Relaxed structures from a DFT study of trisilylamine adsorbed on a free sheet of graphene

They can include metastable forms and reference structures, such as a clean host or a free molecule. Learned potentials proposed many of the starting structures, and made any amorphous part.

A slab (C50H9NSi3), relaxed in r2SCAN+rVV10 with the first atom held:
63
Lattice="12.2736 0 0 -6.1368 10.6293 0 0 0 21" pbc="T T F"
C 0 0 5.001
C 2.454 0 5.019
C 4.909 0 5.035
C 7.364 0 5.035
C 9.819 0 5.019
C 0 1.417 5.003
C 2.455 1.417 5.016
C 4.909 1.418 5.032
C 7.364 1.418 5.033
C 9.819 1.417 5.017
C -1.228 2.126 5.009
C 1.227 2.126 5.008
C 3.682 2.126 5.023
C 6.137 2.126 5.033
C 8.591 2.126 5.024
C -1.228 3.543 5.01
C 1.227 3.543 5.009
C 3.682 3.543 5.019
C 6.137 3.543 5.03
C 8.592 3.543 5.021
C -2.455 4.252 5.014
C 0 4.252 5.012
C 2.455 4.252 5.012
C 4.909 4.252 5.026
C 7.364 4.252 5.028
C -2.455 5.669 5.021
C 0 5.669 5.021
C 2.455 5.669 5.019
C 4.909 5.669 5.026
C 7.364 5.669 5.028
C -3.682 6.378 5.027
C -1.228 6.378 5.025
C 1.227 6.378 5.024
C 3.682 6.378 5.024
C 6.137 6.378 5.027
C -3.682 7.795 5.027
C -1.227 7.795 5.033
C 1.227 7.795 5.031
C 3.682 7.795 5.026
C 6.137 7.795 5.023
C -4.91 8.504 5.021
C -2.455 8.504 5.031
C 0 8.504 5.036
C 2.455 8.504 5.03
C 4.909 8.504 5.02
C -4.909 9.921 5.011
C -2.455 9.921 5.03
C 0 9.921 5.038
C 2.455 9.921 5.03
C 4.909 9.921 5.011
H 1.223 0.58 7.87
H 11.058 0.572 7.88
H 2.567 2.921 7.884
H 9.702 2.904 7.884
H -1.361 5.021 7.887
H 1.341 5.029 7.88
N -0.002 2.837 8.431
Si 0.005 1.102 8.536
Si -1.508 3.699 8.544
Si 1.497 3.711 8.541
H 0.013 0.63 9.946
H -1.912 3.929 9.957
H 1.9 3.949 9.953

A slab (C50H9NSi3), relaxed in r2SCAN+rVV10 with the first atom held:
63
Lattice="12.2736 0 0 -6.1368 10.6293 0 0 0 21" pbc="T T F"
C 0 0 5.001
C 2.455 0 4.995
C 4.909 0 5
C 7.364 0 5.006
C 9.819 0 5.007
C 0 1.417 4.981
C 2.455 1.417 4.977
C 4.909 1.417 4.994
C 7.364 1.417 5.005
C 9.819 1.417 4.999
C -1.228 2.126 4.983
C 1.227 2.126 4.967
C 3.682 2.125 4.978
C 6.136 2.125 5
C 8.591 2.126 5.002
C -1.227 3.542 4.976
C 1.227 3.543 4.958
C 3.682 3.542 4.973
C 6.137 3.543 5
C 8.592 3.543 5.001
C -2.455 4.251 4.991
C 0 4.251 4.963
C 2.454 4.251 4.963
C 4.909 4.251 4.99
C 7.364 4.251 5.005
C -2.455 5.668 4.996
C 0 5.668 4.971
C 2.454 5.669 4.974
C 4.909 5.668 4.998
C 7.364 5.668 5.008
C -3.682 6.377 5.007
C -1.227 6.377 4.989
C 1.227 6.377 4.976
C 3.682 6.377 4.992
C 6.136 6.377 5.008
C -3.682 7.794 5.009
C -1.227 7.794 4.999
C 1.227 7.794 4.993
C 3.682 7.794 5.003
C 6.137 7.794 5.012
C -4.91 8.503 5.011
C -2.455 8.503 5.005
C 0 8.503 4.999
C 2.455 8.503 5.002
C 4.909 8.503 5.011
C -4.909 9.921 5.004
C -2.455 9.92 5.001
C 0 9.92 5.004
C 2.455 9.92 5.007
C 4.909 9.92 5.009
H 1.429 0.926 7.782
H -1.032 4.593 7.817
H 3.388 4.894 7.805
H -0.786 1.887 8.116
H 3.665 2.491 8.099
H 0.915 6.034 8.085
N 1.267 3.47 8.477
Si 0.618 1.862 8.598
Si 2.985 3.711 8.602
Si 0.202 4.839 8.602
H 0.622 1.367 10
H 3.412 3.939 10.008
H -0.196 5.106 10.009

A slab (C50H9NSi3), relaxed in r2SCAN+rVV10 with the first atom held:
63
Lattice="12.2736 0 0 -6.1368 10.6293 0 0 0 21" pbc="T T F"
C 0 0 5.001
C 0 5.669 4.944
C 2.455 5.669 4.944
C -1.227 6.378 4.948
C 1.228 6.378 4.933
C 3.682 6.378 4.949
C -1.227 7.795 4.945
C 1.228 7.795 4.928
C 3.682 7.795 4.949
C 0 8.503 4.933
C 2.455 8.504 4.938
C 0 9.921 4.944
C 2.455 0 4.989
C 4.91 0 4.964
C 7.364 0 4.951
C 9.819 0 4.975
C 0 1.417 4.996
C 2.455 1.417 4.988
C 4.91 1.417 4.973
C 7.365 1.417 4.967
C 9.819 1.417 4.982
C -1.227 2.126 4.988
C 1.228 2.126 4.989
C 3.682 2.126 4.979
C 6.137 2.126 4.972
C 8.592 2.126 4.977
C -1.227 3.543 4.978
C 1.228 3.543 4.973
C 3.682 3.543 4.972
C 6.137 3.543 4.975
C 8.592 3.543 4.978
C -2.455 4.252 4.975
C 0 4.252 4.965
C 2.455 4.252 4.963
C 4.91 4.252 4.971
C 7.364 4.252 4.977
C -2.454 5.669 4.966
C 4.909 5.669 4.966
C 7.364 5.669 4.978
C -3.682 6.378 4.974
C 6.137 6.378 4.976
C -3.682 7.795 4.978
C 6.137 7.795 4.982
C -4.909 8.503 4.988
C -2.454 8.503 4.966
C 4.909 8.503 4.974
C -4.909 9.921 4.996
C -2.454 9.92 4.974
C 2.455 9.921 4.952
C 4.909 9.921 4.986
H 1.4 5.22 7.762
H -1.059 8.887 7.783
H 3.354 9.201 7.801
H 3.633 6.792 8.047
H -0.816 6.18 8.087
H 0.886 10.329 8.064
N 1.236 7.764 8.454
Si 0.586 6.156 8.574
Si 2.955 8.002 8.576
Si 0.17 9.133 8.575
H 0.586 5.661 9.977
H 3.389 8.2 9.985
H -0.236 9.398 9.98
